Relaxed structures from a DFT study of these cases:
- MoCl5 adsorbed on a full inhibitor layer of (dimethylamino)trimethylsilane (bound by SiMe3(NMe2) + H* → SiC3H9* + C2H7N; 2.7 per nm²) on amorphous WO3 with 4.1 OH per nm² (a model of tungsten's native oxide)
- the reaction MoCl5 → MoCl4* + Cl* at a full inhibitor layer of (dimethylamino)trimethylsilane (bound by SiMe3(NMe2) + H* → SiC3H9* + C2H7N; 2.7 per nm²) on amorphous WO3 with 4.1 OH per nm² (a model of tungsten's native oxide)
- the reaction O-[C3H9Si]* + MoCl5 → O-MoCl4* + [C3H9Si]Cl at a full inhibitor layer of (dimethylamino)trimethylsilane (bound by SiMe3(NMe2) + H* → SiC3H9* + C2H7N; 2.7 per nm²) on amorphous WO3 with 4.1 OH per nm² (a model of tungsten's native oxide)
- the reaction O-H* + MoCl5 → O-MoCl4* + HCl at a full inhibitor layer of (dimethylamino)trimethylsilane (bound by SiMe3(NMe2) + H* → SiC3H9* + C2H7N; 2.7 per nm²) on amorphous WO3 with 4.1 OH per nm² (a model of tungsten's native oxide)
- MoCl5 adsorbed on a full inhibitor layer of (dimethylamino)trimethylsilane (bound by SiMe3(NMe2) + H* → SiC3H9* + C2H7N; 2.7 per nm²), less one molecule per cell, on amorphous WO3 with 4.1 OH per nm² (a model of tungsten's native oxide)
- the reaction MoCl5 → MoCl4* + Cl* at a full inhibitor layer of (dimethylamino)trimethylsilane (bound by SiMe3(NMe2) + H* → SiC3H9* + C2H7N; 2.7 per nm²), less one molecule per cell, on amorphous WO3 with 4.1 OH per nm² (a model of tungsten's native oxide)
- the reaction O-H* + MoCl5 → O-MoCl4* + HCl at a full inhibitor layer of (dimethylamino)trimethylsilane (bound by SiMe3(NMe2) + H* → SiC3H9* + C2H7N; 2.7 per nm²), less one molecule per cell, on amorphous WO3 with 4.1 OH per nm² (a model of tungsten's native oxide)
- the reaction O-[C3H9Si]* + MoCl5 → O-MoCl4* + [C3H9Si]Cl at a full inhibitor layer of (dimethylamino)trimethylsilane (bound by SiMe3(NMe2) + H* → SiC3H9* + C2H7N; 2.7 per nm²), less one molecule per cell, on amorphous WO3 with 4.1 OH per nm² (a model of tungsten's native oxide)

They can include metastable forms and reference structures, such as a clean host or a free molecule. Learned potentials proposed many of the starting structures, and made any amorphous part.

A slab (C12Cl5H38MoO75Si4W24, net moment 1 μB), relaxed in r2SCAN+rVV10 with the first 41 atoms held:
159
Lattice="13 0 0 -6.5 11.2583 0 0 0 30" pbc="T T F"
O 9.265 6.312 6
O 4.03 7.802 6.834
O 5.083 1.396 6.901
O 6.802 7.093 6.995
W 8.525 6.497 7.505
O 9.619 2.319 7.848
W 5.19 7.299 7.954
O -4.59 11.031 8.09
O 8.461 4.839 8.161
O -3.351 7.589 8.39
W 5.209 1.922 8.495
O -0.436 8.037 8.541
O 4.078 3.421 8.591
O 6.772 2.964 8.651
O 0 2.267 8.779
O 4.562 5.848 8.786
O 1.914 5.646 9.039
W 8.707 3.062 9.056
O 5.324 8.605 9.173
O 6.236 0.538 9.312
O -2.498 9.727 9.434
O 3.776 1.086 9.534
O 7.17 6.813 9.628
W -1.751 8.041 9.59
W 3.143 4.679 9.686
W -3.952 10.958 9.659
O -5.116 9.355 10.006
O -2.032 6.262 10.066
O 8.383 1.628 10.191
O 9.856 3.882 10.182
O 2.038 3.284 10.321
W 0.402 2.379 10.408
O 1.269 0.734 10.642
W 6.707 8.163 10.662
O -0.513 4.042 10.75
W 7.045 0.512 11.014
O 11.819 1.503 11.228
O 2.555 7.682 11.188
O 1.342 10.29 11.179
O 3.686 5.254 11.291
O -0.996 8.367 11.286
O 5.688 9.835 11.409
W -1.957 4.921 11.468
O 5.283 7.269 11.618
O 5.361 0.189 11.728
O -3.503 10.397 11.777
O 9.213 5.762 11.963
W 11.582 0.006 12.24
O 7.747 7.954 12.188
W 3.591 7.018 12.341
O -1.025 6.091 12.457
O 7.341 1.529 12.563
O 3.238 1.684 12.649
O 3.425 11.03 12.721
O 10.54 3.765 12.812
W 3.897 0.144 12.936
O 0.567 2.823 12.883
W -0.758 8.143 13.191
W 8.718 6.796 13.332
O 1.016 8.796 13.307
O 2.304 6.058 13.424
O -2.733 7.696 13.353
O 3.654 8.459 13.537
O -1.394 9.681 13.715
O 12.487 0.117 13.763
O 7.054 5.969 13.785
O 6.151 3.364 14.101
O 4.547 5.966 14.1
O 5.355 0.885 14.209
W 2.386 9.622 14.376
W 6.987 1.58 14.46
O 8.589 2.785 14.537
O 9.497 5.449 14.543
O -3.685 10.873 14.518
W 0.689 3.235 14.568
O 2.591 3.419 14.639
O 1.457 11.246 14.604
W 10.098 3.744 14.811
O -1.018 3.981 14.826
O -0.498 7.222 14.777
W 5.999 4.931 14.935
H -0.05 6.353 14.94
O 8.239 8.097 14.918
W 2.924 5.258 15.048
O 10.818 1.788 15.128
O 1.023 5.025 15.327
O 4.026 10.433 15.352
O 0.388 1.775 15.579
W -4.58 9.735 15.613
W 11.775 0.415 15.723
O 1.954 8.86 15.814
O 4.431 4.506 15.955
O 6.775 10.384 16.025
H -0.98 10.258 16.198
H 3.696 1.581 16.331
O 6.741 1.758 16.282
O 7.007 5.088 16.328
O 2.799 6.464 16.377
O 10.003 3.916 16.616
H -2.312 6.893 16.971
O -3.714 9.599 17.07
H 0.243 7.364 17.203
H 0.47 10.179 17.198
C -0.572 10.501 17.182
H -0.113 4.919 17.334
C 4.056 1.664 17.359
O 11.617 0.608 17.524
Si 5.804 1.056 17.527
H 3.955 2.703 17.673
H 9.083 6.638 17.679
C -2.847 6.477 17.829
H 3.659 8.951 17.786
H -0.455 3.265 17.861
H -1.121 9.92 17.925
H 3.42 1.041 17.997
Si -2.459 4.681 18.045
H 6.79 5.47 17.967
Si 2.503 6.801 18.036
H 4.79 7.608 18.045
C -0.64 4.32 18.074
C 0.762 7.418 18.161
C 3.837 8.039 18.357
H 2.172 4.395 18.508
H 0.759 8.461 18.47
H 6.246 9.172 18.496
H -2.543 7.04 18.716
H 3.834 4.9 18.89
C 2.785 5.198 18.926
H 0.196 6.856 18.903
H -5.432 10.288 18.866
C 6.571 1.556 19.134
H -0.225 4.545 19.059
Si 11.907 0.174 19.17
H 7.63 1.294 19.163
Cl 6.561 5.798 19.221
C 6.559 9.981 19.153
H 3.025 10.681 19.199
H 6.48 2.632 19.305
H 9.826 2.758 19.376
C 9.653 3.834 19.426
H 8.579 4.01 19.391
H 3.915 8.284 19.416
H 0.68 1.879 19.52
C 3.729 11.118 19.908
H 6.083 1.036 19.963
C -0.241 1.581 20.025
H 2.5 5.312 19.976
H -0.868 2.461 20.159
H 6.621 9.573 20.166
H 9.792 0.78 20.299
H 10.019 4.196 20.391
Cl -1.279 9.202 20.623
H 3.812 10.424 20.749
H 0.038 1.222 21.021
O 1.771 8.05 20.954
Cl -0.694 6.222 21.503
Mo 0.42 8.255 21.899
Cl 0.767 10.39 22.721
Cl 0.879 7.453 23.99

A slab (C12Cl4H37MoO75Si4W24, net moment 1 μB), relaxed in r2SCAN+rVV10 with the first 41 atoms held:
157
Lattice="13 0 0 -6.5 11.2583 0 0 0 30" pbc="T T F"
O 9.265 6.312 6
O 4.03 7.802 6.834
O 5.083 1.396 6.901
O 6.802 7.093 6.995
W 8.525 6.497 7.505
O 9.619 2.319 7.848
W 5.19 7.299 7.954
O -4.59 11.031 8.09
O 8.461 4.839 8.161
O -3.351 7.589 8.39
W 5.209 1.922 8.495
O -0.436 8.037 8.541
O 4.078 3.421 8.591
O 6.772 2.964 8.651
O 0 2.267 8.779
O 4.562 5.848 8.786
O 1.914 5.646 9.039
W 8.707 3.062 9.056
O 5.324 8.605 9.173
O 6.236 0.538 9.312
O -2.498 9.727 9.434
O 3.776 1.086 9.534
O 7.17 6.813 9.628
W -1.751 8.041 9.59
W 3.143 4.679 9.686
W -3.952 10.958 9.659
O -5.116 9.355 10.006
O -2.032 6.262 10.066
O 8.383 1.628 10.191
O 9.856 3.882 10.182
O 2.038 3.284 10.321
W 0.402 2.379 10.408
O 1.269 0.734 10.642
W 6.707 8.163 10.662
O -0.513 4.042 10.75
W 7.045 0.512 11.014
O 11.819 1.503 11.228
O 2.555 7.682 11.188
O 1.342 10.29 11.179
O 3.686 5.254 11.291
O -0.996 8.367 11.286
O 5.68 9.832 11.396
W -1.956 4.917 11.455
O 5.285 7.265 11.626
O 5.36 0.183 11.723
O -3.506 10.39 11.769
O 9.214 5.771 11.956
W 11.584 0.003 12.235
O 7.747 7.955 12.19
W 3.591 7.017 12.342
O -1.029 6.093 12.458
O 7.343 1.508 12.575
O 3.251 1.682 12.651
O 3.427 11.035 12.722
O 10.532 3.766 12.804
W 3.898 0.134 12.923
O 0.57 2.829 12.87
W -0.815 8.105 13.192
W 8.69 6.775 13.333
O 1.013 8.809 13.299
O -2.735 7.679 13.383
O 2.306 6.092 13.455
O 3.682 8.493 13.512
O 12.513 0.103 13.747
O -1.395 9.67 13.706
O 7.048 5.936 13.756
O 6.165 3.342 14.136
O 4.547 6.001 14.146
O 5.37 0.856 14.211
W 2.35 9.593 14.327
W 6.987 1.568 14.473
O 8.596 2.764 14.548
O 9.48 5.429 14.534
O -3.698 10.861 14.487
W 0.693 3.251 14.553
O 2.598 3.454 14.602
O 1.499 11.24 14.625
W 10.107 3.729 14.792
O -1.009 4.004 14.807
O -0.456 7.223 14.774
O 8.203 8.087 14.895
W 5.993 4.925 14.957
H 0 6.363 14.975
O 10.84 1.787 15.067
W 2.924 5.271 15.075
O 1.033 5.036 15.365
O 4.048 10.424 15.351
O 0.411 1.793 15.554
W -4.592 9.729 15.585
W 11.776 0.41 15.691
O 1.983 8.816 15.779
O 4.423 4.475 15.958
O 6.777 10.394 16.03
H 3.715 1.272 16.176
O 6.738 1.721 16.291
O 6.992 5.125 16.328
H -0.752 10.136 16.395
O 2.836 6.433 16.462
O 10.028 3.917 16.6
H -2.397 6.976 16.635
O -3.7 9.585 17.02
H 8.926 6.688 17.14
C 4.005 1.486 17.205
H 3.816 2.542 17.394
H -0.23 5.192 17.437
H 0.689 10.298 17.403
C -0.384 10.494 17.362
O 11.627 0.662 17.483
Si 5.779 1.049 17.544
C -3.03 6.624 17.453
H 4.553 8.388 17.745
H 3.383 0.888 17.876
Si -2.612 4.896 17.951
H -0.518 3.595 18.131
H 5.359 6.849 18.094
H 0.554 7.355 18.054
H -0.871 9.912 18.144
C -0.787 4.651 18.204
Si 2.905 6.622 18.156
H -2.883 7.295 18.303
C 4.526 7.498 18.379
H 2.102 4.304 18.52
H 1.585 8.664 18.6
H 6.543 9.341 18.582
H 3.867 4.399 18.662
C 1.42 7.59 18.676
C 2.932 4.914 18.886
H 3.295 10.102 18.892
H -5.334 10.674 18.871
H 6.301 2.92 19.029
Si 11.844 0.208 19.128
C 6.361 1.832 19.114
H 8.272 4.448 19.085
H -0.474 5.021 19.183
C 6.72 10.229 19.186
C 9.321 4.265 19.323
H 7.39 1.565 19.354
H 4.682 7.811 19.414
H 9.444 3.192 19.486
C 3.672 10.827 19.614
H 9.448 0.383 19.679
H 1.15 7.376 19.712
O -2.714 10.344 19.744
H 0.288 2.111 19.775
H 5.738 1.523 19.957
H 2.835 4.974 19.974
C -0.668 1.702 20.106
H -1.411 2.499 20.095
H 6.857 9.904 20.223
H 9.552 4.784 20.256
H 3.702 10.34 20.592
Cl -1.73 7.484 20.848
H -0.539 1.385 21.145
Cl 0.143 10.034 21.107
Mo -2.176 9.762 21.201
Cl -4.097 9.054 22.288
Cl 4.306 0.346 22.594

A slab (C12Cl5H38MoO75Si4W24, net moment 1 μB), relaxed in r2SCAN+rVV10 with the first 41 atoms held:
159
Lattice="13 0 0 -6.5 11.2583 0 0 0 30" pbc="T T F"
O 9.265 6.312 6
O 4.03 7.802 6.834
O 5.083 1.396 6.901
O 6.802 7.093 6.995
W 8.525 6.497 7.505
O 9.619 2.319 7.848
W 5.19 7.299 7.954
O -4.59 11.031 8.09
O 8.461 4.839 8.161
O -3.351 7.589 8.39
W 5.209 1.922 8.495
O -0.436 8.037 8.541
O 4.078 3.421 8.591
O 6.772 2.964 8.651
O 0 2.267 8.779
O 4.562 5.848 8.786
O 1.914 5.646 9.039
W 8.707 3.062 9.056
O 5.324 8.605 9.173
O 6.236 0.538 9.312
O -2.498 9.727 9.434
O 3.776 1.086 9.534
O 7.17 6.813 9.628
W -1.751 8.041 9.59
W 3.143 4.679 9.686
W -3.952 10.958 9.659
O -5.116 9.355 10.006
O -2.032 6.262 10.066
O 8.383 1.628 10.191
O 9.856 3.882 10.182
O 2.038 3.284 10.321
W 0.402 2.379 10.408
O 1.269 0.734 10.642
W 6.707 8.163 10.662
O -0.513 4.042 10.75
W 7.045 0.512 11.014
O 11.819 1.503 11.228
O 2.555 7.682 11.188
O 1.342 10.29 11.179
O 3.686 5.254 11.291
O -0.996 8.367 11.286
O 5.697 9.837 11.379
W -1.939 4.918 11.462
O 5.293 7.282 11.622
O 5.355 0.175 11.744
O -3.504 10.361 11.776
O 9.195 5.724 11.951
W 11.614 0 12.236
O 7.754 7.935 12.203
O -1.022 6.101 12.45
W 3.588 7.063 12.372
O 7.265 1.599 12.531
O 3.193 1.619 12.693
O 3.458 11.042 12.709
O 10.576 3.766 12.803
W 3.891 0.09 12.949
O 0.584 2.852 12.871
W -0.731 8.148 13.186
W 8.734 6.767 13.298
O 1.017 8.818 13.285
O 2.298 6.09 13.436
O -2.735 7.68 13.386
O 3.64 8.499 13.527
O 12.556 0.087 13.742
O -1.401 9.668 13.714
O 7.154 5.963 13.939
O 4.542 5.861 14.03
O 5.303 0.904 14.244
O 6.091 3.494 14.191
W 6.788 1.905 14.355
O 8.621 2.807 14.435
W 2.328 9.736 14.379
O 7.973 0.031 14.54
O -3.795 10.755 14.507
W 0.706 3.258 14.557
O 9.568 5.448 14.564
O 2.622 3.425 14.667
O -0.434 7.224 14.745
W 10.103 3.731 14.799
O -1.01 3.962 14.846
H 0.033 6.36 14.915
O 8.237 8.192 14.928
O 10.847 1.758 15.043
W 2.955 5.253 15.032
O 1.025 5.042 15.28
O 4.101 10.414 15.32
W 5.992 5.501 15.358
O 0.406 1.801 15.571
W 11.819 0.422 15.664
O 1.921 8.958 15.826
W -4.464 9.67 15.78
O 4.439 4.587 16.04
O -6.047 10.491 16.055
H 3.909 1.099 16.243
O 5.948 6.978 16.197
O 6.883 1.921 16.258
O 2.77 6.453 16.41
H 7.226 3.596 16.493
O 7.147 4.578 16.48
H -2.269 6.67 16.496
O 9.95 3.797 16.633
Cl -2.379 9.54 16.691
H -0.781 5.783 16.802
H 0.088 10.254 16.912
C 4.212 1.516 17.201
H 4.024 2.591 17.162
C -1.696 6.153 17.266
O 11.564 0.657 17.447
Si 6.022 1.308 17.578
H 2.285 3.743 17.825
C 0.203 10.86 17.81
H 0.716 4.56 17.901
H 3.822 9.305 17.932
H 3.603 1.081 17.997
Si -2.641 4.747 17.985
H -1.427 6.882 18.026
H 0.628 7.709 18.009
Cl -4.957 8.634 18.036
H 1.276 10.936 17.99
Si 2.563 6.209 18.083
C 1.728 4.556 18.298
H 8.168 5.873 18.364
H 5.515 9.064 18.374
H -0.855 3.097 18.529
H 4.939 6.857 18.494
H -0.249 10.326 18.649
H 4.668 5.128 18.714
C 1.46 7.565 18.699
C 4.57 9.493 18.709
H 9.195 1.434 18.777
H 6.171 3.441 18.821
H 1.971 8.521 18.794
C 8.839 5.225 18.924
C 4.239 6.119 18.879
Si 11.224 0.047 19.007
C 6.349 2.39 19.056
C -1.566 3.708 19.086
H 8.278 4.346 19.243
H 1.67 4.319 19.365
H 7.352 2.292 19.468
H 0.577 0.478 19.588
C 9.606 0.79 19.557
H 4.266 8.969 19.617
H 10.827 3.056 19.711
H 1.051 7.297 19.677
O -3.795 10.938 19.723
H 8.87 0.014 19.772
H 5.642 2.109 19.844
H -0.996 4.363 19.75
H 9.162 5.755 19.826
H 4.145 6.265 19.959
C 12.62 0.573 20.098
Cl -2.014 8.171 20.062
H -0.49 1.61 20.413
Mo -3.904 9.407 20.359
H 9.726 1.388 20.462
H 6.154 11.206 20.993
Cl 7.12 8.469 21.076
Cl -3.3 9.862 22.52

A slab (C12Cl5H38MoO75Si4W24, net moment 1 μB), relaxed in r2SCAN+rVV10 with the first 41 atoms held:
159
Lattice="13 0 0 -6.5 11.2583 0 0 0 30" pbc="T T F"
O 9.265 6.312 6
O 4.03 7.802 6.834
O 5.083 1.396 6.901
O 6.802 7.093 6.995
W 8.525 6.497 7.505
O 9.619 2.319 7.848
W 5.19 7.299 7.954
O -4.59 11.031 8.09
O 8.461 4.839 8.161
O -3.351 7.589 8.39
W 5.209 1.922 8.495
O -0.436 8.037 8.541
O 4.078 3.421 8.591
O 6.772 2.964 8.651
O 0 2.267 8.779
O 4.562 5.848 8.786
O 1.914 5.646 9.039
W 8.707 3.062 9.056
O 5.324 8.605 9.173
O 6.236 0.538 9.312
O -2.498 9.727 9.434
O 3.776 1.086 9.534
O 7.17 6.813 9.628
W -1.751 8.041 9.59
W 3.143 4.679 9.686
W -3.952 10.958 9.659
O -5.116 9.355 10.006
O -2.032 6.262 10.066
O 8.383 1.628 10.191
O 9.856 3.882 10.182
O 2.038 3.284 10.321
W 0.402 2.379 10.408
O 1.269 0.734 10.642
W 6.707 8.163 10.662
O -0.513 4.042 10.75
W 7.045 0.512 11.014
O 11.819 1.503 11.228
O 2.555 7.682 11.188
O 1.342 10.29 11.179
O 3.686 5.254 11.291
O -0.996 8.367 11.286
O 5.696 9.839 11.376
W -1.941 4.914 11.463
O 5.291 7.287 11.625
O 5.356 0.171 11.742
O -3.502 10.354 11.766
O 9.196 5.716 11.939
W 11.614 0 12.234
O 7.757 7.928 12.195
O -1.019 6.098 12.448
W 3.588 7.066 12.373
O 7.268 1.592 12.539
O 3.191 1.61 12.693
O 3.461 11.038 12.716
O 0.583 2.857 12.842
O 10.569 3.767 12.809
W 3.89 0.081 12.943
W -0.736 8.138 13.188
W 8.731 6.754 13.288
O 1.013 8.823 13.301
O 2.283 6.106 13.433
O -2.735 7.665 13.377
O 3.639 8.498 13.541
O 12.561 0.084 13.739
O -1.412 9.655 13.719
O 7.151 5.926 13.903
O 4.533 5.835 13.995
O 5.306 0.884 14.236
O 6.088 3.472 14.204
W 6.791 1.884 14.368
W 2.327 9.736 14.388
O 7.985 0.039 14.543
O 8.619 2.808 14.48
W 0.71 3.264 14.53
O -3.814 10.729 14.478
O 2.621 3.438 14.632
O 9.561 5.445 14.565
O -0.439 7.211 14.745
W 10.11 3.734 14.814
O -1.002 3.971 14.835
H 0.029 6.346 14.918
O 8.204 8.174 14.874
O 10.857 1.77 15.043
W 2.947 5.263 15.021
O 1.026 5.041 15.29
W 5.985 5.483 15.322
O 4.107 10.435 15.349
O 0.433 1.8 15.532
W 11.84 0.435 15.658
W -4.494 9.643 15.742
O 1.917 8.981 15.846
O 4.428 4.593 16.026
O 5.923 6.979 16.123
O -6.049 10.483 16.053
H 3.859 1.023 16.157
O 6.85 1.877 16.275
O 2.775 6.479 16.386
H 7.221 3.608 16.508
O 7.138 4.585 16.473
H -2.469 6.736 16.498
O 9.995 3.822 16.654
Cl -2.458 9.564 16.724
H 3.959 2.588 16.934
H -0.899 6.05 16.9
C 4.126 1.52 17.084
H 0.086 10.254 17.067
C -1.881 6.301 17.304
O 11.678 0.721 17.445
Si 5.909 1.327 17.572
H 0.932 4.429 17.833
H 3.469 1.169 17.883
H 2.574 3.776 17.929
Cl 7.937 8.388 17.894
H 3.615 9.504 17.895
Si -2.657 4.79 18.013
C 0.009 10.872 17.963
H 8.899 1.202 18.054
Si 2.596 6.258 18.066
H -1.756 7.059 18.077
H 0.481 7.501 18.066
C 1.902 4.547 18.312
H 8.051 5.66 18.445
H 4.902 7.126 18.444
H 1.001 10.906 18.409
H -0.811 3.188 18.549
H 5.245 9.255 18.524
H 1.781 8.544 18.606
H 5.999 3.521 18.715
H 4.802 5.384 18.675
C 1.391 7.531 18.666
C 4.279 9.718 18.737
H -0.65 10.368 18.672
C 4.28 6.328 18.843
Si 11.005 0.278 18.946
C 9.411 1.215 19.017
C 6.15 2.481 19.013
C 8.816 5.127 19.004
C -1.412 3.919 19.092
O -4.594 11.037 19.189
H 9.574 2.254 19.295
H 8.372 4.217 19.408
H 1.773 4.352 19.381
H 7.125 2.399 19.488
H -0.728 4.674 19.487
H 3.878 9.243 19.634
H 1.12 7.327 19.706
H 8.751 0.774 19.768
H 5.393 2.244 19.766
H -1.867 3.424 19.948
H 9.121 5.751 19.852
H 4.189 6.471 19.923
H -0.001 1.322 20.009
Cl -2.357 8.636 20.08
Mo -4.415 9.636 20.07
C 12.128 0.76 20.347
Cl 6.792 8.466 20.902
H 5.986 11.143 20.888
H 11.585 1.384 21.06
Cl -4.01 10.567 22.131

A slab (C12Cl5H38MoO75Si4W24, net moment 1 μB), relaxed in r2SCAN+rVV10 with the first 41 atoms held:
159
Lattice="13 0 0 -6.5 11.2583 0 0 0 30" pbc="T T F"
O 9.265 6.312 6
O 4.03 7.802 6.834
O 5.083 1.396 6.901
O 6.802 7.093 6.995
W 8.525 6.497 7.505
O 9.619 2.319 7.848
W 5.19 7.299 7.954
O -4.59 11.031 8.09
O 8.461 4.839 8.161
O -3.351 7.589 8.39
W 5.209 1.922 8.495
O -0.436 8.037 8.541
O 4.078 3.421 8.591
O 6.772 2.964 8.651
O 0 2.267 8.779
O 4.562 5.848 8.786
O 1.914 5.646 9.039
W 8.707 3.062 9.056
O 5.324 8.605 9.173
O 6.236 0.538 9.312
O -2.498 9.727 9.434
O 3.776 1.086 9.534
O 7.17 6.813 9.628
W -1.751 8.041 9.59
W 3.143 4.679 9.686
W -3.952 10.958 9.659
O -5.116 9.355 10.006
O -2.032 6.262 10.066
O 8.383 1.628 10.191
O 9.856 3.882 10.182
O 2.038 3.284 10.321
W 0.402 2.379 10.408
O 1.269 0.734 10.642
W 6.707 8.163 10.662
O -0.513 4.042 10.75
W 7.045 0.512 11.014
O 11.819 1.503 11.228
O 2.555 7.682 11.188
O 1.342 10.29 11.179
O 3.686 5.254 11.291
O -0.996 8.367 11.286
O 5.688 9.835 11.432
W -1.948 4.935 11.462
O 5.297 7.251 11.588
O 5.391 0.154 11.733
O -3.49 10.366 11.724
O 9.23 5.747 12.016
O 7.736 7.915 12.204
W 11.707 0.025 12.322
W 3.602 7.045 12.346
O 7.205 1.758 12.439
O -1.024 6.117 12.443
O 3.196 1.678 12.511
W 3.863 0.159 12.874
O 0.611 2.771 12.899
O 10.65 3.819 12.871
O 3.558 11.077 13.072
W -0.86 8.112 13.208
O 0.99 8.621 13.331
O 2.237 6.073 13.39
W 8.658 6.784 13.369
O -2.775 7.739 13.373
O 3.697 8.524 13.411
O 12.806 0.179 13.612
O -1.344 9.717 13.683
O 7.099 5.945 13.95
O 4.469 5.833 14.008
W 2.262 9.833 13.96
O 5.209 1.047 14.186
O 1.192 11.246 14.191
W 6.755 1.897 14.292
O 6.207 3.557 14.261
O 8.846 2.547 14.431
O -3.669 10.844 14.394
W 0.727 3.026 14.611
O 2.626 3.4 14.582
O 9.581 5.444 14.581
W 10.088 3.724 14.807
O -0.605 7.188 14.805
H -0.145 6.324 14.91
O 8.214 8.059 14.918
O -1.161 3.09 15
W 2.833 5.229 14.95
O 0.8 4.81 15.17
W 5.9 5.499 15.379
O 2.577 9.502 15.589
W -4.083 9.567 15.626
O 1 1.607 15.748
O 4.3 4.669 16.038
O 6.984 1.824 16.157
O 2.486 6.51 16.206
O 5.879 6.986 16.192
H 7.097 3.604 16.516
O -2.679 9.143 16.484
H 0.378 10.04 16.491
O 9.861 3.813 16.628
O 7.015 4.581 16.564
O -5.194 10.404 16.741
H -2.228 6.708 16.86
O 3.413 1.102 17.121
H -1.174 10.595 17.124
H 9.387 0.225 17.215
H 9.052 6.688 17.277
C -0.107 10.545 17.326
W 1.747 1.073 17.484
H 0.109 7.777 17.472
Si 7.102 0.961 17.599
C -2.945 6.437 17.635
H 4.278 8.414 17.711
Si 2.367 6.864 17.878
C 8.908 0.841 17.98
H 9.412 1.805 17.997
H -0.504 4.022 17.974
H 0.035 6.099 18.006
H 2.779 9.302 18.002
Si 10.096 4.651 18.097
C 0.544 7.05 18.16
H 0.035 9.922 18.211
Cl 11.982 0.204 18.251
O 1.432 2.567 18.269
C 3.329 8.398 18.251
H 2.642 4.472 18.548
H -2.744 7.071 18.503
H 4.171 5.368 18.65
H 5.068 1.747 18.734
C -1.296 3.992 18.723
H 6.294 3.012 18.763
C 3.092 5.431 18.808
H 9.08 0.354 18.944
C 6.135 1.938 18.857
H -1.401 2.949 19.03
H 7.786 4.696 18.984
O 1.752 0.039 19.19
H 0.334 7.38 19.182
Cl 6.99 8.557 19.209
C 8.746 4.306 19.321
H 3.561 8.408 19.32
H -2.338 10.363 19.408
H 8.641 3.254 19.584
H -0.944 4.548 19.596
H 6.43 1.654 19.871
H 2.923 5.598 19.877
Mo 6.752 10.732 20.036
H 9.016 4.845 20.236
H -0.825 10.5 20.309
C -1.865 10.167 20.37
H -1.861 9.087 20.536
H 2.986 1.823 20.6
Cl -0.042 1.519 21.128
C 3.502 1.591 21.531
H 4.468 2.105 21.519
Cl 5.135 9.868 21.462
Si -2.701 11.041 21.768
Cl -4.61 10.065 21.995
H 2.91 1.997 22.353
C -1.897 10.676 23.4
H -0.89 11.103 23.413
H -1.809 9.604 23.576
H -2.458 11.116 24.225
